Relaxed structures: Sr5Al5Sn

In Sr5Al5Sn, one Al atom in 20 (3-fold site) was replaced by Hg or Pb. All runs used one cell of 44 atoms, in which the atoms and the lattice relaxed.

Sr5Al5Sn (P-6m2), relaxed in r2SCAN:
{"group": "P-6m2", "cell": {"a": 5.831, "c": 10.797}, "sites": [["Al", "2g", 0, 0, 0.3096], ["Al", "3k", 0.3463, 0.1732, 0.5], ["Sn", "1c", "1/3", "2/3", 0], ["Sr", "1a", 0, 0, 0], ["Sr", "2h", "1/3", "2/3", 0.327], ["Sr", "2i", "2/3", "1/3", 0.195]]}

Sr5Al5Sn (P-6m2), relaxed in PBEsol:
{"group": "P-6m2", "cell": {"a": 5.775, "c": 10.651}, "sites": [["Al", "2g", 0, 0, 0.3063], ["Al", "3k", 0.3467, 0.1733, 0.5], ["Sn", "1c", "1/3", "2/3", 0], ["Sr", "1a", 0, 0, 0], ["Sr", "2h", "1/3", "2/3", 0.327], ["Sr", "2i", "2/3", "1/3", 0.195]]}

Sr5Al5Sn (P-6m2), relaxed in r2SCAN+SOC:
{"group": "P-6m2", "cell": {"a": 5.829, "c": 10.797}, "sites": [["Al", "2i", "2/3", "1/3", 0.3096], ["Al", "3k", 0.3204, 0.1602, 0.5], ["Sn", "1c", "1/3", "2/3", 0], ["Sr", "1e", "2/3", "1/3", 0], ["Sr", "2g", 0, 0, 0.1951], ["Sr", "2h", "1/3", "2/3", 0.327]]}

Sr5Al5Sn (P-6m2), relaxed in HSE06:
{"group": "P-6m2", "cell": {"a": 5.839, "c": 10.799}, "sites": [["Al", "2i", "2/3", "1/3", 0.3096], ["Al", "3k", 0.32, 0.16, 0.5], ["Sn", "1c", "1/3", "2/3", 0], ["Sr", "1e", "2/3", "1/3", 0], ["Sr", "2g", 0, 0, 0.1945], ["Sr", "2h", "1/3", "2/3", 0.3274]]}

Sr5Al5Sn (P-6m2), relaxed in HSEsol:
{"group": "P-6m2", "cell": {"a": 5.782, "c": 10.701}, "sites": [["Al", "2h", "1/3", "2/3", 0.3082], ["Al", "3k", 0.1603, 0.3205, 0.5], ["Sn", "1e", "2/3", "1/3", 0], ["Sr", "1c", "1/3", "2/3", 0], ["Sr", "2g", 0, 0, 0.1942], ["Sr", "2i", "2/3", "1/3", 0.3268]]}

Hg substituting for Al (3-fold site) in Sr5Al5Sn (P-6m2), 1 in 20, relaxed in r2SCAN:
{"group": "P3m1", "cell": {"a": 11.679, "c": 10.784}, "sites": [["Al", "1a", 0, 0, 0.6883], ["Al", "3d", 0.0885, 0.1769, 0.5026], ["Al", "3d", 0.5, 0, 0.3099], ["Al", "3d", 0.5001, 0.0002, 0.6902], ["Al", "3d", 0.5868, 0.1736, 0.4998], ["Al", "6e", 0.0871, 0.414, 0.5003], ["Hg", "1a", 0, 0, 0.3043], ["Sn", "1b", "1/3", "2/3", 0.0005], ["Sn", "3d", 0.333, 0.1665, 0.9983], ["Sr", "1a", 0, 0, 0.0019], ["Sr", "1b", "1/3", "2/3", 0.3269], ["Sr", "1b", "1/3", "2/3", 0.6731], ["Sr", "1c", "2/3", "1/3", 0.1961], ["Sr", "1c", "2/3", "1/3", 0.8045], ["Sr", "3d", 0.1663, 0.3326, 0.1958], ["Sr", "3d", 0.1671, 0.3342, 0.8053], ["Sr", "3d", 0.333, 0.1665, 0.6719], ["Sr", "3d", 0.3335, 0.1667, 0.3268], ["Sr", "3d", 0.5002, 0.0004, 0.0001]]}

Hg substituting for Al (3-fold site) in Sr5Al5Sn (P-6m2), 1 in 20, relaxed in PBEsol:
{"group": "P3m1", "cell": {"a": 11.57, "c": 10.637}, "sites": [["Al", "1a", 0, 0, 0.6918], ["Al", "3d", 0.0885, 0.177, 0.5027], ["Al", "3d", 0.5, 0, 0.3063], ["Al", "3d", 0.5001, 0.0001, 0.6937], ["Al", "3d", 0.5869, 0.1738, 0.4998], ["Al", "6e", 0.0872, 0.4141, 0.5002], ["Hg", "1a", 0, 0, 0.3027], ["Sn", "1b", "1/3", "2/3", 0.0006], ["Sn", "3d", 0.3332, 0.1666, 0.9981], ["Sr", "1a", 0, 0, 0.0018], ["Sr", "1b", "1/3", "2/3", 0.327], ["Sr", "1b", "1/3", "2/3", 0.673], ["Sr", "1c", "2/3", "1/3", 0.1958], ["Sr", "1c", "2/3", "1/3", 0.8047], ["Sr", "3d", 0.1665, 0.3331, 0.1957], ["Sr", "3d", 0.1673, 0.3346, 0.8056], ["Sr", "3d", 0.3331, 0.1666, 0.6718], ["Sr", "3d", 0.3341, 0.167, 0.3266], ["Sr", "3d", 0.5003, 0.0006, 0.0001]]}

Hg substituting for Al (3-fold site) in Sr5Al5Sn (P-6m2), 1 in 20, relaxed in HSE06:
{"group": "P3m1", "cell": {"a": 11.706, "c": 10.781}, "sites": [["Al", "1a", 0, 0, 0.3134], ["Al", "3d", 0.0894, 0.1787, 0.4972], ["Al", "3d", 0.5001, 0.0002, 0.6904], ["Al", "3d", 0.5002, 0.0004, 0.3095], ["Al", "3d", 0.5869, 0.1739, 0.5001], ["Al", "6e", 0.0874, 0.4146, 0.4997], ["Hg", "1a", 0, 0, 0.6942], ["Sn", "1b", "1/3", "2/3", 0.9994], ["Sn", "3d", 0.3322, 0.1661, 0.0017], ["Sr", "1a", 0, 0, 0.9992], ["Sr", "1b", "1/3", "2/3", 0.3271], ["Sr", "1b", "1/3", "2/3", 0.6728], ["Sr", "1c", "2/3", "1/3", 0.1956], ["Sr", "1c", "2/3", "1/3", 0.8043], ["Sr", "3d", 0.1668, 0.3337, 0.8048], ["Sr", "3d", 0.1674, 0.3348, 0.1938], ["Sr", "3d", 0.3328, 0.1664, 0.3285], ["Sr", "3d", 0.3341, 0.1671, 0.6728], ["Sr", "3d", 0.5004, 0.0008, 0.9999]]}

Hg substituting for Al (3-fold site) in Sr5Al5Sn (P-6m2), 1 in 20, relaxed in HSEsol:
{"group": "P3m1", "cell": {"a": 11.587, "c": 10.683}, "sites": [["Al", "1a", 0, 0, 0.3105], ["Al", "3d", 0.0886, 0.1772, 0.4973], ["Al", "3d", 0.5001, 0.0001, 0.6918], ["Al", "3d", 0.5001, 0.0003, 0.3082], ["Al", "3d", 0.5868, 0.1735, 0.5002], ["Al", "6e", 0.0871, 0.4144, 0.4998], ["Hg", "1a", 0, 0, 0.6951], ["Sn", "1b", "1/3", "2/3", 0.9996], ["Sn", "3d", 0.3327, 0.1663, 0.0019], ["Sr", "1a", 0, 0, 0.9981], ["Sr", "1b", "1/3", "2/3", 0.3268], ["Sr", "1b", "1/3", "2/3", 0.6736], ["Sr", "1c", "2/3", "1/3", 0.1949], ["Sr", "1c", "2/3", "1/3", 0.8048], ["Sr", "3d", 0.1663, 0.3327, 0.8051], ["Sr", "3d", 0.1672, 0.3345, 0.1935], ["Sr", "3d", 0.333, 0.1665, 0.3281], ["Sr", "3d", 0.334, 0.167, 0.6734], ["Sr", "3d", 0.5003, 0.0006, 0.9999]]}

Pb substituting for Al (3-fold site) in Sr5Al5Sn (P-6m2), 1 in 20, relaxed in r2SCAN:
{"group": "P3m1", "cell": {"a": 11.667, "c": 10.85}, "sites": [["Al", "1a", 0, 0, 0.3076], ["Al", "3d", 0.0004, 0.5002, 0.6903], ["Al", "3d", 0.0007, 0.5003, 0.3103], ["Al", "3d", 0.088, 0.176, 0.4929], ["Al", "3d", 0.5865, 0.1729, 0.4997], ["Al", "6e", 0.0856, 0.4122, 0.5006], ["Pb", "1a", 0, 0, 0.7047], ["Sn", "1b", "1/3", "2/3", 0.9988], ["Sn", "3d", 0.3351, 0.1675, 0], ["Sr", "1a", 0, 0, 0.006], ["Sr", "1b", "1/3", "2/3", 0.3285], ["Sr", "1b", "1/3", "2/3", 0.6701], ["Sr", "1c", "2/3", "1/3", 0.1953], ["Sr", "1c", "2/3", "1/3", 0.8073], ["Sr", "3d", 0.1679, 0.3359, 0.1939], ["Sr", "3d", 0.1695, 0.339, 0.8063], ["Sr", "3d", 0.3331, 0.1666, 0.3261], ["Sr", "3d", 0.3353, 0.1676, 0.6727], ["Sr", "3d", 0.5003, 0.0006, 0.0004]]}

Pb substituting for Al (3-fold site) in Sr5Al5Sn (P-6m2), 1 in 20, relaxed in PBEsol:
{"group": "P3m1", "cell": {"a": 11.555, "c": 10.711}, "sites": [["Al", "1a", 0, 0, 0.3048], ["Al", "3d", 0, 0.5, 0.694], ["Al", "3d", 0.0003, 0.5002, 0.3067], ["Al", "3d", 0.088, 0.1761, 0.493], ["Al", "3d", 0.5865, 0.173, 0.4997], ["Al", "6e", 0.086, 0.413, 0.5006], ["Pb", "1a", 0, 0, 0.7069], ["Sn", "1b", "1/3", "2/3", 0.9987], ["Sn", "3d", 0.3347, 0.1674, 0.9999], ["Sr", "1a", 0, 0, 0.0063], ["Sr", "1b", "1/3", "2/3", 0.328], ["Sr", "1b", "1/3", "2/3", 0.6704], ["Sr", "1c", "2/3", "1/3", 0.1953], ["Sr", "1c", "2/3", "1/3", 0.8075], ["Sr", "3d", 0.1678, 0.3356, 0.1943], ["Sr", "3d", 0.1695, 0.339, 0.806], ["Sr", "3d", 0.3335, 0.1668, 0.3262], ["Sr", "3d", 0.3358, 0.1679, 0.6726], ["Sr", "3d", 0.5002, 0.0004, 0.0005]]}

Pb substituting for Al (3-fold site) in Sr5Al5Sn (P-6m2), 1 in 20, relaxed in r2SCAN+SOC:
{"group": "P3m1", "cell": {"a": 11.663, "c": 10.849}, "sites": [["Al", "1a", 0, 0, 0.3076], ["Al", "3d", 0.0004, 0.5002, 0.6904], ["Al", "3d", 0.0006, 0.5003, 0.3103], ["Al", "3d", 0.088, 0.176, 0.4928], ["Al", "3d", 0.5865, 0.1729, 0.4998], ["Al", "6e", 0.0856, 0.4122, 0.5006], ["Pb", "1a", 0, 0, 0.7048], ["Sn", "1b", "1/3", "2/3", 0.9989], ["Sn", "3d", 0.335, 0.1675, 0], ["Sr", "1a", 0, 0, 0.0057], ["Sr", "1b", "1/3", "2/3", 0.3287], ["Sr", "1b", "1/3", "2/3", 0.6704], ["Sr", "1c", "2/3", "1/3", 0.1954], ["Sr", "1c", "2/3", "1/3", 0.807], ["Sr", "3d", 0.168, 0.336, 0.1938], ["Sr", "3d", 0.1693, 0.3386, 0.806], ["Sr", "3d", 0.3331, 0.1665, 0.3262], ["Sr", "3d", 0.335, 0.1675, 0.6728], ["Sr", "3d", 0.5003, 0.0006, 0.0004]]}

Pb substituting for Al (3-fold site) in Sr5Al5Sn (P-6m2), 1 in 20, relaxed in HSE06:
{"group": "P3m1", "cell": {"a": 11.686, "c": 10.853}, "sites": [["Al", "1a", 0, 0, 0.3077], ["Al", "3d", 0.0006, 0.5003, 0.6904], ["Al", "3d", 0.001, 0.5005, 0.3104], ["Al", "3d", 0.0883, 0.1765, 0.4928], ["Al", "3d", 0.5865, 0.173, 0.4997], ["Al", "6e", 0.0853, 0.4117, 0.5007], ["Pb", "1a", 0, 0, 0.7037], ["Sn", "1b", "1/3", "2/3", 0.999], ["Sn", "3d", 0.3351, 0.1676, 0.9999], ["Sr", "1a", 0, 0, 0.006], ["Sr", "1b", "1/3", "2/3", 0.3292], ["Sr", "1b", "1/3", "2/3", 0.6699], ["Sr", "1c", "2/3", "1/3", 0.1949], ["Sr", "1c", "2/3", "1/3", 0.808], ["Sr", "3d", 0.168, 0.336, 0.1933], ["Sr", "3d", 0.1693, 0.3386, 0.8067], ["Sr", "3d", 0.3329, 0.1664, 0.3263], ["Sr", "3d", 0.3355, 0.1677, 0.6724], ["Sr", "3d", 0.5003, 0.0005, 0.0005]]}

Pb substituting for Al (3-fold site) in Sr5Al5Sn (P-6m2), 1 in 20, relaxed in HSEsol:
{"group": "P3m1", "cell": {"a": 11.569, "c": 10.752}, "sites": [["Al", "1a", 0, 0, 0.3061], ["Al", "3d", 0.0005, 0.5003, 0.6919], ["Al", "3d", 0.0009, 0.5004, 0.3089], ["Al", "3d", 0.0879, 0.1758, 0.4929], ["Al", "3d", 0.5863, 0.1727, 0.4998], ["Al", "6e", 0.0852, 0.412, 0.5007], ["Pb", "1a", 0, 0, 0.7046], ["Sn", "1b", "1/3", "2/3", 0.999], ["Sn", "3d", 0.335, 0.1675, 0], ["Sr", "1a", 0, 0, 0.0054], ["Sr", "1b", "1/3", "2/3", 0.3287], ["Sr", "1b", "1/3", "2/3", 0.6706], ["Sr", "1c", "2/3", "1/3", 0.1946], ["Sr", "1c", "2/3", "1/3", 0.8081], ["Sr", "3d", 0.1679, 0.3359, 0.1932], ["Sr", "3d", 0.1692, 0.3383, 0.8066], ["Sr", "3d", 0.333, 0.1665, 0.3259], ["Sr", "3d", 0.3353, 0.1676, 0.6731], ["Sr", "3d", 0.5002, 0.0004, 0.0004]]}
